Relaxed point defects in Cs8As21Sb3Mg32 (P4/mmm)

Each is one defect in a periodic cell, named by the atoms that it adds and removes. Nearby atoms may have rearranged, and its site needn't be the most stable one. Unless it was free, the lattice is the bulk crystal's, which may come from another functional.

Sb in place of one Cs atom (As21Cs7Mg32Sb4, charge -3, atomic moments summing to 0.4 μB), loosely relaxed in r2SCAN:
64
Lattice="0 0 10.9237 12.755 0 0 0 12.755 0" pbc="T T T"
Cs 9.566 3.115 0.017
Cs 3.113 9.566 0.019
Cs 9.622 9.623 0.021
Sb 3.131 3.133 1.173
As 6.618 3.144 2.346
As 3.143 6.629 2.348
As 12.558 3.209 2.421
As 9.569 6.41 2.395
As 6.414 9.571 2.394
As 12.737 9.641 2.434
As 3.208 12.549 2.423
As 9.641 12.742 2.434
Mg 4.629 4.635 3.218
Mg 1.737 1.733 3.388
Mg 4.711 1.692 3.481
Mg 1.696 4.716 3.482
Mg 8.097 1.616 3.745
Mg 8.028 4.75 3.721
Mg 4.748 8.035 3.722
Mg 7.996 7.997 3.714
Mg 11.135 8.028 3.702
Mg 1.617 8.103 3.747
Mg 8.028 11.137 3.701
Mg 11.186 1.589 3.818
Mg 11.068 4.763 3.761
Mg 4.761 11.064 3.763
Mg 1.589 11.181 3.819
Mg 11.185 11.187 3.804
Sb 6.372 0.016 5.441
As 3.198 3.199 5.438
Sb 6.335 6.339 5.423
Sb 0.017 6.373 5.441
As 9.569 3.18 5.534
As 3.18 9.57 5.545
As 9.569 9.57 5.489
As 12.75 12.75 5.456
Mg 1.601 1.602 7.027
Mg 11.162 1.571 7.143
Mg 1.571 11.163 7.148
Mg 8.004 1.624 7.229
Mg 4.71 1.658 7.183
Mg 1.656 4.71 7.184
Mg 4.722 4.722 7.214
Mg 7.987 4.735 7.224
Mg 11.123 4.735 7.209
Mg 1.624 8.005 7.234
Mg 4.733 7.989 7.229
Mg 7.977 7.978 7.21
Mg 11.127 7.997 7.217
Mg 4.734 11.123 7.214
Mg 7.996 11.127 7.217
Mg 11.17 11.171 7.151
As 3.141 -0.001 8.437
As 12.749 3.142 8.436
As 6.377 3.172 8.523
As 3.171 6.374 8.526
As 9.556 6.368 8.542
As 6.37 9.558 8.545
As 12.738 9.591 8.517
As 9.59 12.741 8.515
Cs 6.029 0.253 10.887
Cs 0.387 0.386 10.888
Cs 0.254 6.032 10.887
Cs 6.122 6.124 10.903

Cs in place of one As atom (As20Cs9Mg32Sb3, charge +2), relaxed in r2SCAN:
64
Lattice="0 0 10.9237 12.755 0 0 0 12.755 0" pbc="T T T"
Cs 12.563 0.099 0.008
Cs 9.648 3.001 0.008
Cs 9.608 9.645 0.012
Cs 6.461 12.75 0.009
Cs 3.794 7.052 0.785
As 0.046 3.202 2.433
As 6.299 3.275 2.405
As 9.589 6.368 2.431
As 0.093 9.529 2.448
As 6.269 9.462 2.429
As 9.586 12.736 2.422
As 3.137 0.032 2.465
Mg 4.726 1.647 3.733
Mg 7.984 1.63 3.7
Mg 11.141 4.73 3.735
Mg 8 4.75 3.736
Mg 7.997 7.964 3.729
Mg 11.149 7.99 3.733
Mg 4.716 11.149 3.708
Mg 7.982 11.091 3.701
Mg 1.569 1.604 3.812
Mg 11.175 1.581 3.773
Mg 1.663 4.768 3.801
Mg 11.178 11.146 3.78
Mg 1.577 11.191 3.815
Mg 4.711 4.745 3.91
Mg 1.629 8.026 3.951
Mg 4.81 8.106 4.112
As 9.561 3.154 5.448
Sb 6.366 12.732 5.45
As 3.165 3.167 5.525
Sb 12.751 6.354 5.513
As 9.558 9.554 5.454
As 12.734 12.739 5.451
Sb 6.377 6.342 5.577
As 3.159 9.574 5.583
Mg 11.142 1.54 7.138
Mg 1.541 1.568 7.136
Mg 11.14 11.16 7.138
Mg 4.753 1.609 7.209
Mg 8.005 1.58 7.212
Mg 1.575 4.674 7.246
Mg 8.023 4.68 7.245
Mg 11.129 4.681 7.201
Mg 11.126 8.019 7.207
Mg 7.993 11.107 7.23
Mg 1.531 11.18 7.164
Mg 4.748 4.694 7.326
Mg 1.582 8 7.319
Mg 8.003 8.004 7.278
Mg 4.755 11.115 7.266
Mg 4.747 7.965 7.42
As 3.135 0.024 8.461
As 12.709 3.095 8.525
As 3.11 6.292 8.547
As 9.612 6.344 8.492
As 12.709 9.611 8.54
As 9.578 12.722 8.512
As 6.393 3.123 8.58
As 6.379 9.563 8.635
Cs 7.115 6.117 10.832
Cs 2.851 10.367 10.85
Cs 3.132 2.873 10.889
Cs 12.47 6.308 10.879

Cs in place of one As atom (As20Cs9Mg32Sb3, charge +4), relaxed in r2SCAN:
64
Lattice="0 0 10.9237 12.755 0 0 0 12.755 0" pbc="T T T"
Cs 3.393 6.437 1.401
As 3.118 0.007 2.262
As 9.598 0.006 2.345
As 6.296 3.272 2.338
As 9.582 6.382 2.307
As 6.293 9.498 2.338
As 0.067 3.209 2.378
As 0.077 9.55 2.376
Mg 4.73 1.534 3.541
Mg 4.724 11.228 3.541
Mg 8.003 1.636 3.635
Mg 8.038 4.78 3.624
Mg 11.101 4.757 3.638
Mg 8.039 7.984 3.62
Mg 11.104 8.001 3.634
Mg 8.004 11.128 3.631
Mg 1.571 1.5 3.684
Mg 11.166 1.587 3.717
Mg 11.167 11.172 3.711
Mg 1.576 11.261 3.681
Mg 1.324 4.351 4.232
Mg 1.317 8.411 4.247
Mg 5.097 4.295 4.308
Mg 5.116 8.476 4.323
Sb 6.339 0 5.359
As 9.565 3.203 5.37
As 9.567 9.547 5.366
As 0.003 12.752 5.378
Sb 0.053 6.37 5.515
Sb 6.321 6.374 5.541
As 3.165 3.151 5.562
As 3.173 9.6 5.565
Mg 1.53 1.552 7.131
Mg 8.011 1.603 7.117
Mg 11.143 1.559 7.057
Mg 8.012 11.139 7.11
Mg 1.532 11.194 7.13
Mg 11.146 11.18 7.055
Mg 4.77 1.594 7.205
Mg 8.019 4.7 7.202
Mg 11.111 4.685 7.18
Mg 8.023 8.041 7.201
Mg 11.112 8.052 7.176
Mg 4.773 11.156 7.208
Mg 1.606 4.74 7.458
Mg 4.747 4.761 7.498
Mg 1.611 7.996 7.456
Mg 4.746 7.979 7.499
As 9.584 6.367 8.437
As 9.58 12.745 8.406
As 3.139 12.753 8.449
As 6.416 3.125 8.54
As 12.691 3.094 8.5
As 6.42 9.613 8.536
As 12.695 9.639 8.494
As 3.156 6.365 8.808
Cs 6.539 0.009 10.823
Cs 12.612 0.007 10.843
Cs 3.133 2.756 10.794
Cs 6.887 6.389 10.754
Cs 12.363 6.381 10.806
Cs 9.609 9.737 10.841
Cs 3.137 10.033 10.765
Cs 9.604 3.036 10.853

Cs in place of one As atom (As20Cs9Mg32Sb3, charge -2), loosely relaxed in r2SCAN:
64
Lattice="0 0 10.9237 12.755 0 0 0 12.755 0" pbc="T T T"
Cs 9.559 3.023 0.035
Cs 9.486 9.76 0.013
Cs 3.302 9.888 0.042
Cs 6.441 0.014 0.083
Cs 3.224 2.816 0.075
Cs 12.752 12.721 0.133
Cs 2.236 6.35 0.846
As 6.515 3.019 2.325
As 6.528 9.74 2.32
As 9.6 6.378 2.417
As 9.732 0.013 2.466
As 0.146 3.197 2.512
As 0.131 9.556 2.499
As 3.207 -0.001 2.588
Mg 4.834 7.777 2.908
Mg 4.823 4.965 2.974
Mg 7.943 4.762 3.63
Mg 7.947 8.001 3.624
Mg 11.223 4.763 3.71
Mg 11.22 7.989 3.71
Mg 8.09 11.178 3.749
Mg 8.091 1.588 3.754
Mg 11.269 1.618 3.814
Mg 4.768 1.753 3.821
Mg 4.756 10.973 3.809
Mg 11.256 11.14 3.807
Mg 1.648 1.588 3.95
Mg 2.028 4.655 3.908
Mg 2.057 8.109 3.878
Mg 1.636 11.173 3.942
Sb 6.256 6.381 5.327
As 9.596 3.174 5.453
Sb 0.103 6.383 5.462
As 9.596 9.59 5.452
Sb 6.377 12.751 5.524
As 12.751 0.006 5.576
As 3.138 3.014 5.776
As 3.114 9.751 5.765
Mg 11.112 4.742 7.134
Mg 7.903 4.753 7.059
Mg 4.738 8.029 7.125
Mg 7.902 7.999 7.061
Mg 11.105 8.016 7.122
Mg 8.002 1.618 7.25
Mg 11.158 1.589 7.183
Mg 4.748 4.726 7.153
Mg 7.996 11.137 7.249
Mg 11.151 11.169 7.177
Mg 1.605 4.712 7.325
Mg 1.602 8.051 7.315
Mg 1.554 11.193 7.348
Mg 1.569 1.572 7.357
Mg 4.725 1.588 7.37
Mg 4.72 11.162 7.36
As 9.46 6.375 8.322
As 3.225 6.383 8.506
As 6.391 9.551 8.547
As 9.597 -0.001 8.551
As 6.403 3.19 8.557
As 12.656 3.188 8.614
As 12.646 9.569 8.604
As 3.144 12.747 8.741
Cs 6.656 6.349 10.622
Cs 11.757 6.475 10.631

Cs in place of one As atom (As20Cs9Mg32Sb3, charge -4), loosely relaxed in r2SCAN:
64
Lattice="0 0 10.9237 12.755 0 0 0 12.755 0" pbc="T T T"
Cs 6.295 12.747 0.039
Cs 6.333 6.378 0.051
Cs 9.425 9.367 0.166
Cs 9.42 3.401 0.342
As 0.113 9.359 2.064
As 0.102 3.34 2.206
As 9.45 0.013 2.277
As 3.224 0.026 2.358
As 6.42 3.24 2.428
As 9.589 6.331 2.437
As 3.347 6.413 2.375
As 6.408 9.565 2.423
Mg 11.803 1.033 2.7
Mg 11.199 10.954 3.295
Mg 1.745 4.771 3.604
Mg 11.262 7.943 3.563
Mg 1.751 8.122 3.613
Mg 4.762 1.652 3.665
Mg 8.128 1.702 3.734
Mg 11.134 4.557 3.709
Mg 4.655 11.109 3.688
Mg 8.035 11.137 3.714
Mg 1.165 11.509 3.662
Mg 4.862 4.811 3.778
Mg 8.041 4.774 3.839
Mg 4.878 7.985 3.806
Mg 8.13 8.055 3.766
Mg 1.583 1.599 3.853
As 3.342 3.316 5.418
Sb 0.094 6.347 5.396
As 3.329 9.448 5.436
As 9.689 9.625 5.38
Sb 6.4 0.019 5.483
As 9.467 3.277 5.563
Sb 6.551 6.433 5.58
Cs 11.235 0.363 5.759
Mg 1.457 11.179 6.631
Mg 1.595 1.49 6.794
Mg 1.744 8.019 7.145
Mg 11.243 7.966 7.141
Mg 1.74 4.705 7.156
Mg 4.824 4.787 7.191
Mg 11.209 4.754 7.185
Mg 4.817 7.989 7.196
Mg 4.663 11.079 7.201
Mg 4.679 1.665 7.251
Mg 7.9 1.66 7.327
Mg 8.174 8.139 7.347
Mg 7.905 11.141 7.292
Mg 8.111 4.714 7.385
Mg 10.69 10.648 7.896
Mg 10.588 2.169 8.246
As 0.16 3.095 8.443
As 3.096 12.718 8.396
As 3.226 6.37 8.531
As 0.146 9.568 8.46
As 6.29 3.213 8.642
As 9.701 6.403 8.599
As 6.309 9.575 8.599
As 9.393 12.709 8.821
Cs 0.315 12.541 10.618
Cs 0.097 6.368 10.809
Cs 3.172 3.141 10.911
Cs 3.251 9.576 10.909

Cs in place of one As atom (As20Cs9Mg32Sb3, charge +3, atomic moments summing to 0.2 μB), relaxed in r2SCAN:
64
Lattice="0 0 10.9237 12.755 0 0 0 12.755 0" pbc="T T T"
Cs 3.677 6.814 1.044
As 3.121 0.032 2.397
As 0.054 3.202 2.418
As 6.288 3.274 2.387
As 9.589 6.365 2.392
As 0.09 9.536 2.422
As 6.278 9.481 2.396
As 9.59 12.745 2.393
Mg 4.719 11.201 3.636
Mg 4.721 1.604 3.682
Mg 7.989 1.63 3.682
Mg 11.131 4.733 3.709
Mg 8.011 4.756 3.701
Mg 8.022 7.968 3.686
Mg 11.134 7.989 3.699
Mg 7.993 11.107 3.68
Mg 1.559 1.567 3.786
Mg 11.167 1.58 3.758
Mg 1.57 11.226 3.77
Mg 11.17 11.156 3.758
Mg 1.573 4.624 3.947
Mg 4.826 4.576 4.063
Mg 1.5 8.188 4.085
Mg 4.973 8.306 4.25
As 9.559 3.168 5.423
As 9.561 9.55 5.42
Sb 6.357 12.737 5.424
As 12.738 12.742 5.431
Sb 0.022 6.351 5.521
As 3.158 3.157 5.555
Sb 6.35 6.349 5.571
As 3.156 9.586 5.585
Mg 11.138 1.544 7.115
Mg 1.528 1.559 7.147
Mg 11.138 11.166 7.114
Mg 4.763 1.602 7.22
Mg 8.006 1.586 7.186
Mg 8.024 4.679 7.232
Mg 11.121 4.672 7.195
Mg 8.015 8.023 7.249
Mg 11.123 8.036 7.194
Mg 8.001 11.12 7.192
Mg 1.521 11.188 7.161
Mg 1.582 4.691 7.333
Mg 4.766 11.13 7.252
Mg 4.748 4.714 7.407
Mg 1.589 7.997 7.385
Mg 4.751 7.963 7.486
As 3.135 0.011 8.461
As 12.696 3.091 8.53
As 9.606 6.352 8.462
As 12.699 9.621 8.533
As 9.577 12.728 8.48
As 6.405 3.123 8.58
As 6.4 9.583 8.608
As 3.122 6.317 8.654
Cs 7.064 6.23 10.784
Cs 2.977 10.233 10.806
Cs 6.484 0.006 10.897
Cs 12.594 0.055 10.905
Cs 3.118 2.82 10.864
Cs 9.63 3.003 10.907
Cs 12.416 6.32 10.851
Cs 9.617 9.687 10.899

Cs in place of one As atom (As20Cs9Mg32Sb3, charge +1, atomic moments summing to 0.3 μB), loosely relaxed in r2SCAN:
64
Lattice="0 0 10.9237 12.755 0 0 0 12.755 0" pbc="T T T"
Cs 12.621 0.048 0.037
Cs 3.097 2.872 0.007
Cs 9.67 2.955 0.013
Cs 9.613 9.687 0.02
Cs 2.931 10.145 0.023
Cs 6.423 12.749 0.044
Cs 3.961 6.718 0.743
As 0.009 3.158 2.427
As 6.311 3.247 2.41
As 9.588 6.383 2.447
As 6.288 9.511 2.43
As 0.031 9.601 2.444
As 9.567 12.747 2.436
As 3.123 0.023 2.494
Mg 7.975 1.635 3.719
Mg 11.152 4.735 3.72
Mg 1.72 4.754 3.672
Mg 7.979 4.762 3.729
Mg 7.969 7.985 3.724
Mg 11.158 8.016 3.725
Mg 7.969 11.105 3.715
Mg 1.559 1.609 3.848
Mg 4.714 1.638 3.765
Mg 11.155 1.581 3.784
Mg 1.723 8.059 3.774
Mg 4.698 11.139 3.755
Mg 11.151 11.166 3.798
Mg 4.644 4.686 3.879
Mg 1.559 11.188 3.86
Mg 4.672 8.126 3.989
As 9.553 3.165 5.45
Sb 0.051 6.373 5.432
Sb 6.309 6.367 5.518
As 9.548 9.568 5.461
Sb 6.357 12.741 5.492
As 12.724 12.752 5.49
As 3.165 3.125 5.59
As 3.158 9.639 5.647
Mg 11.151 4.704 7.137
Mg 11.144 8.023 7.147
Mg 1.558 1.569 7.196
Mg 7.998 1.598 7.23
Mg 11.144 1.557 7.151
Mg 1.585 4.696 7.215
Mg 8.004 4.704 7.198
Mg 7.99 8.01 7.232
Mg 7.987 11.11 7.248
Mg 1.547 11.185 7.227
Mg 11.142 11.165 7.155
Mg 4.732 1.609 7.277
Mg 4.729 4.716 7.333
Mg 1.586 8.025 7.262
Mg 4.735 11.126 7.326
Mg 4.724 7.998 7.385
As 9.626 6.356 8.418
As 12.703 3.133 8.519
As 3.089 6.333 8.548
As 12.695 9.594 8.54
As 9.576 12.734 8.523
As 3.128 0.015 8.572
As 6.398 3.16 8.593
As 6.391 9.547 8.643
Cs 7.257 6.139 10.79
Cs 12.491 6.339 10.842

Cs in place of one As atom (As20Cs9Mg32Sb3, charge -1, atomic moments summing to 0.2 μB), loosely relaxed in r2SCAN:
64
Lattice="0 0 10.9237 12.755 0 0 0 12.755 0" pbc="T T T"
Cs 9.557 3.013 0.027
Cs 9.495 9.774 0.009
Cs 6.453 0.021 0.074
Cs 3.241 2.807 0.063
Cs 3.3 9.905 0.058
Cs 12.746 12.729 0.108
Cs 2.271 6.327 0.795
As 6.47 3.085 2.346
As 6.501 9.694 2.34
As 9.701 0.015 2.447
As 9.601 6.384 2.41
As 0.12 3.183 2.489
As 0.123 9.573 2.48
As 3.205 0.001 2.556
Mg 4.754 7.858 3.121
Mg 4.715 4.878 3.241
Mg 7.977 4.756 3.649
Mg 7.99 8.022 3.649
Mg 8.073 1.605 3.738
Mg 11.21 4.76 3.703
Mg 11.218 7.999 3.701
Mg 8.083 11.17 3.736
Mg 11.244 1.612 3.803
Mg 4.765 1.715 3.81
Mg 4.761 11.017 3.8
Mg 11.243 11.154 3.797
Mg 1.641 1.577 3.92
Mg 1.903 4.621 3.904
Mg 1.949 8.132 3.874
Mg 1.639 11.183 3.921
Sb 6.276 6.383 5.328
As 9.598 3.177 5.442
As 9.603 9.588 5.442
Sb 0.114 6.382 5.455
Sb 6.385 12.751 5.514
As 0.004 0.005 5.553
As 3.161 3.038 5.729
As 3.143 9.722 5.717
Mg 7.932 4.738 7.063
Mg 11.125 4.733 7.13
Mg 4.745 8.032 7.146
Mg 7.935 8.012 7.065
Mg 11.116 8.021 7.121
Mg 8.018 1.618 7.239
Mg 11.167 1.586 7.171
Mg 4.752 4.723 7.167
Mg 8.013 11.134 7.24
Mg 11.164 11.17 7.168
Mg 1.585 1.573 7.325
Mg 1.627 4.712 7.327
Mg 1.624 8.043 7.318
Mg 1.574 11.179 7.319
Mg 4.727 11.153 7.344
Mg 4.727 1.59 7.352
As 9.476 6.372 8.323
As 6.412 3.192 8.545
As 3.243 6.381 8.523
As 6.407 9.546 8.539
As 9.606 12.753 8.539
As 12.674 3.182 8.591
As 12.664 9.568 8.582
As 3.152 12.741 8.711
Cs 11.812 6.47 10.646
Cs 6.632 6.359 10.718

Cs in place of one As atom (As20Cs9Mg32Sb3, charge -3, atomic moments summing to 0.2 μB), loosely relaxed in r2SCAN:
64
Lattice="0 0 10.9237 12.755 0 0 0 12.755 0" pbc="T T T"
Cs 6.324 6.377 0.044
Cs 6.297 12.752 0.015
Cs 9.403 9.37 0.132
Cs 9.387 3.425 0.344
As 0.122 9.368 2.145
As 9.428 0.017 2.241
As 3.25 0.026 2.342
As 0.105 3.281 2.288
As 6.415 3.246 2.418
As 9.587 6.337 2.435
As 3.318 6.398 2.378
As 6.396 9.561 2.406
Mg 11.786 0.992 2.634
Mg 11.139 10.96 3.218
Mg 1.742 4.753 3.643
Mg 11.236 7.944 3.599
Mg 1.197 11.487 3.582
Mg 4.78 1.651 3.662
Mg 8.124 1.714 3.725
Mg 11.111 4.558 3.729
Mg 1.745 8.077 3.65
Mg 4.668 11.11 3.686
Mg 8.023 11.137 3.689
Mg 1.623 1.557 3.837
Mg 4.848 4.802 3.77
Mg 8.024 4.786 3.831
Mg 4.85 7.996 3.785
Mg 8.111 8.056 3.75
As 3.327 3.281 5.432
Sb 0.078 6.338 5.41
As 3.296 9.483 5.437
As 9.683 9.635 5.372
Sb 6.414 0.021 5.47
As 9.444 3.303 5.547
Sb 6.504 6.44 5.567
Cs 11.175 0.462 5.708
Mg 1.545 11.226 6.726
Mg 1.649 1.478 6.871
Mg 1.736 8.013 7.144
Mg 1.731 4.71 7.166
Mg 11.187 4.741 7.191
Mg 4.813 4.784 7.216
Mg 4.797 7.995 7.211
Mg 11.235 7.966 7.168
Mg 4.71 11.083 7.199
Mg 4.719 1.659 7.256
Mg 7.918 1.674 7.317
Mg 8.168 8.12 7.332
Mg 7.929 11.126 7.27
Mg 8.101 4.716 7.387
Mg 10.738 10.686 7.847
Mg 10.59 2.172 8.303
As 0.166 3.086 8.438
As 0.162 9.583 8.449
As 3.168 12.712 8.443
As 3.212 6.371 8.543
As 6.299 3.215 8.646
As 9.69 6.402 8.603
As 6.333 9.563 8.588
As 9.409 12.702 8.786
Cs 0.36 12.554 10.592
Cs 0.088 6.35 10.85
Cs 3.19 3.149 10.919
Cs 3.259 9.563 10.904

Cs in place of one Sb atom (As21Cs9Mg32Sb2, charge +2), relaxed in r2SCAN:
64
Lattice="0 0 10.9237 12.755 0 0 0 12.755 0" pbc="T T T"
Cs 9.282 2.814 0.004
Cs 6.174 12.749 0.001
As 9.453 6.383 2.224
As 3.22 0.012 2.407
As 0.143 3.168 2.418
As 6.424 3.162 2.37
As 3.2 6.391 2.354
As 0.147 9.604 2.417
As 6.427 9.603 2.376
As 9.699 0.003 2.462
Mg 10.874 4.431 3.019
Mg 10.891 8.323 3.039
Mg 4.742 4.737 3.635
Mg 4.744 8.033 3.648
Mg 4.812 1.616 3.714
Mg 8.068 1.617 3.736
Mg 7.927 4.755 3.725
Mg 7.929 8 3.724
Mg 8.078 11.136 3.739
Mg 4.813 11.154 3.706
Mg 1.705 1.594 3.795
Mg 11.297 1.554 3.813
Mg 1.652 4.855 3.841
Mg 1.65 7.918 3.843
Mg 1.709 11.175 3.795
Mg 11.302 11.206 3.808
As 0.108 0.002 5.453
Sb 6.434 0 5.459
As 3.239 3.18 5.453
As 9.616 3.207 5.457
Cs 11.227 6.349 5.468
Sb 6.347 6.374 5.451
As 9.635 9.528 5.457
As 3.236 9.584 5.456
Mg 11.288 1.544 7.093
Mg 1.696 1.59 7.113
Mg 1.645 4.851 7.057
Mg 1.641 7.914 7.073
Mg 1.696 11.166 7.113
Mg 11.29 11.205 7.097
Mg 4.798 1.604 7.201
Mg 8.06 1.614 7.184
Mg 7.906 4.749 7.19
Mg 7.917 7.99 7.19
Mg 4.805 11.144 7.209
Mg 8.066 11.125 7.18
Mg 4.736 4.729 7.271
Mg 4.735 8.021 7.263
Mg 10.834 4.401 7.893
Mg 10.864 8.323 7.878
As 0.125 3.169 8.47
As 6.403 3.152 8.545
As 0.126 9.597 8.495
As 6.411 9.583 8.54
As 9.686 12.75 8.451
As 3.202 12.752 8.505
As 3.191 6.375 8.559
As 9.433 6.366 8.689
Cs 0.114 0.009 10.915
Cs 3.226 3.217 10.913
Cs 0.222 6.377 10.906
Cs 6.314 6.381 10.921
Cs 3.226 9.541 10.917
Cs 9.3 9.929 10.919

Cs in place of one Sb atom (As21Cs9Mg32Sb2, charge +4), relaxed in r2SCAN:
64
Lattice="0 0 10.9237 12.755 0 0 0 12.755 0" pbc="T T T"
As 3.24 6.391 2.323
As 9.552 6.384 2.335
As 3.159 0.011 2.43
As 9.618 0.007 2.429
As 0.007 3.102 2.363
As 6.389 3.19 2.385
As 6.393 9.583 2.382
As 0.017 9.669 2.361
Mg 1.886 4.49 3.282
Mg 10.9 4.494 3.316
Mg 1.885 8.278 3.298
Mg 10.911 8.267 3.315
Mg 4.758 1.626 3.712
Mg 8.011 1.618 3.707
Mg 4.82 4.764 3.713
Mg 7.957 4.761 3.717
Mg 4.825 8.008 3.714
Mg 7.959 8.004 3.715
Mg 4.761 11.146 3.7
Mg 8.016 11.146 3.708
Mg 1.583 1.534 3.811
Mg 11.185 1.533 3.81
Mg 1.589 11.235 3.807
Mg 11.187 11.23 3.803
Cs 0.059 6.36 5.448
Sb 6.379 -0.001 5.455
As 9.653 3.249 5.454
As 3.101 3.259 5.454
Sb 6.382 6.377 5.455
As 3.108 9.499 5.453
As 9.656 9.497 5.453
As 0 12.753 5.456
Mg 1.569 1.521 7.105
Mg 11.167 1.517 7.106
Mg 1.572 11.218 7.1
Mg 11.172 11.216 7.102
Mg 4.742 1.609 7.198
Mg 7.998 1.605 7.211
Mg 4.805 4.749 7.188
Mg 7.941 4.743 7.196
Mg 4.806 7.992 7.19
Mg 7.946 7.993 7.198
Mg 4.748 11.134 7.2
Mg 8 11.13 7.201
Mg 1.862 4.473 7.622
Mg 10.889 4.484 7.589
Mg 10.893 8.244 7.588
Mg 1.867 8.263 7.606
As 6.367 3.171 8.525
As 6.372 9.564 8.525
As 12.749 9.646 8.543
As 3.141 12.745 8.478
As 9.599 12.741 8.483
As 12.74 3.082 8.551
As 3.217 6.369 8.578
As 9.531 6.362 8.577
Cs 3.372 2.963 10.916
Cs 9.402 2.975 10.921
Cs 6.383 6.377 10.915
Cs 12.753 6.379 10.916
Cs 3.367 9.785 10.909
Cs 9.404 9.776 10.913
Cs 0.002 12.753 10.917
Cs 6.386 12.753 10.918

Cs in place of one Sb atom (As21Cs9Mg32Sb2, charge -2), loosely relaxed in r2SCAN:
64
Lattice="0 0 10.9237 12.755 0 0 0 12.755 0" pbc="T T T"
Cs 0.01 0.088 0.047
Cs 6.391 0.08 0.023
Cs 3.228 3.135 0.024
Cs 9.859 9.819 0.103
Cs 2.993 9.833 0.305
As 9.839 6.286 2.116
As 6.375 9.74 2.202
As 6.343 3.118 2.304
As 9.621 0 2.42
As 0.028 3.05 2.423
As 3.234 6.252 2.445
As 0.088 9.585 2.495
As 3.099 12.721 2.48
Mg 5.474 7.372 2.604
Mg 8.243 8.069 3.097
Mg 7.748 5.14 3.329
Mg 11.1 4.636 3.63
Mg 11.22 7.933 3.618
Mg 4.714 1.598 3.668
Mg 8.028 1.701 3.65
Mg 1.683 4.609 3.705
Mg 4.649 11 3.716
Mg 8.021 11.128 3.669
Mg 11.173 1.516 3.82
Mg 1.861 8.04 3.764
Mg 11.127 11.081 3.801
Mg 1.545 1.499 3.856
Mg 1.552 11.16 3.947
Mg 4.957 4.719 3.956
As 9.497 9.459 5.344
As 9.576 3.128 5.388
Sb 0.032 6.29 5.409
Sb 6.347 12.713 5.447
As 3.121 3.064 5.472
As 3.073 9.672 5.598
As 12.675 12.672 5.551
Cs 6.01 7.941 5.665
Mg 7.767 4.699 6.784
Mg 4.818 4.703 7.045
Mg 11.14 1.523 7.124
Mg 11.069 4.621 7.11
Mg 11.116 7.89 7.133
Mg 1.526 1.516 7.168
Mg 8.025 1.629 7.196
Mg 1.619 4.629 7.186
Mg 1.57 7.931 7.199
Mg 11.03 10.99 7.24
Mg 7.988 11.205 7.245
Mg 4.674 1.616 7.257
Mg 1.559 11.071 7.324
Mg 4.667 11.233 7.302
Mg 8.472 8.483 7.955
Mg 4.173 8.521 8.221
As 9.416 6.182 8.314
As 9.581 0.027 8.533
As 6.372 3.118 8.496
As 12.701 3.121 8.495
As 3.207 6.218 8.496
As 3.079 0.05 8.628
As 12.686 9.441 8.569
As 6.362 9.734 8.765
Cs 6.537 6.056 10.557
Cs 9.606 3.106 10.858
Cs 0.131 6.292 10.894

Cs in place of one Sb atom (As21Cs9Mg32Sb2, charge -4), loosely relaxed in r2SCAN:
64
Lattice="0 0 10.9237 12.755 0 0 0 12.755 0" pbc="T T T"
Cs 12.693 0.071 0.001
Cs 9.626 3.139 0.007
Cs 2.886 9.925 0.404
As 6.403 3.092 2.315
As 9.674 6.37 2.285
As 6.392 9.671 2.336
As 9.61 0.043 2.417
As 3.11 0.07 2.383
As 12.728 3.153 2.415
As 3.082 6.376 2.354
As 12.695 9.665 2.366
Mg 5.459 7.291 2.605
Mg 11.179 7.999 3.631
Mg 4.768 1.58 3.657
Mg 8.024 1.701 3.722
Mg 1.608 4.737 3.685
Mg 11.053 4.742 3.701
Mg 8.081 7.951 3.737
Mg 1.703 8.157 3.708
Mg 4.608 11.045 3.711
Mg 8.025 11.146 3.681
Mg 1.579 1.617 3.801
Mg 11.171 1.595 3.832
Mg 4.812 4.675 3.756
Mg 7.586 5.192 3.77
Mg 11.146 11.189 3.793
Mg 1.462 11.3 3.766
As 3.148 3.077 5.417
As 9.685 9.616 5.406
As 2.847 9.898 5.364
As 12.718 0.046 5.486
As 9.615 3.134 5.458
Sb 0.075 6.399 5.475
Sb 6.356 12.662 5.489
Cs 5.06 7.694 5.632
Mg 7.927 4.794 6.9
Mg 8.178 7.767 6.897
Mg 4.956 4.569 6.958
Mg 1.612 1.543 7.129
Mg 11.182 1.564 7.118
Mg 11.214 11.14 7.113
Mg 8.067 1.578 7.192
Mg 1.686 4.647 7.174
Mg 11.155 4.679 7.174
Mg 8.107 11.045 7.185
Mg 4.768 1.539 7.273
Mg 11.193 7.983 7.257
Mg 1.823 8.127 7.348
Mg 1.628 11.12 7.307
Mg 4.624 10.917 7.359
As 0.018 3.113 8.5
As 6.467 3.069 8.531
As 3.327 6.083 8.473
As 9.653 6.269 8.511
As 6.67 9.392 8.476
As 9.64 12.715 8.502
As 3.156 0.042 8.608
As 12.7 9.581 8.591
Mg 4.349 8.391 8.702
Cs 6.782 6.021 10.615
Cs 3.273 3.17 10.918
Cs 0.082 6.328 10.856
Cs 9.59 9.519 10.901
Cs 6.442 12.725 10.897
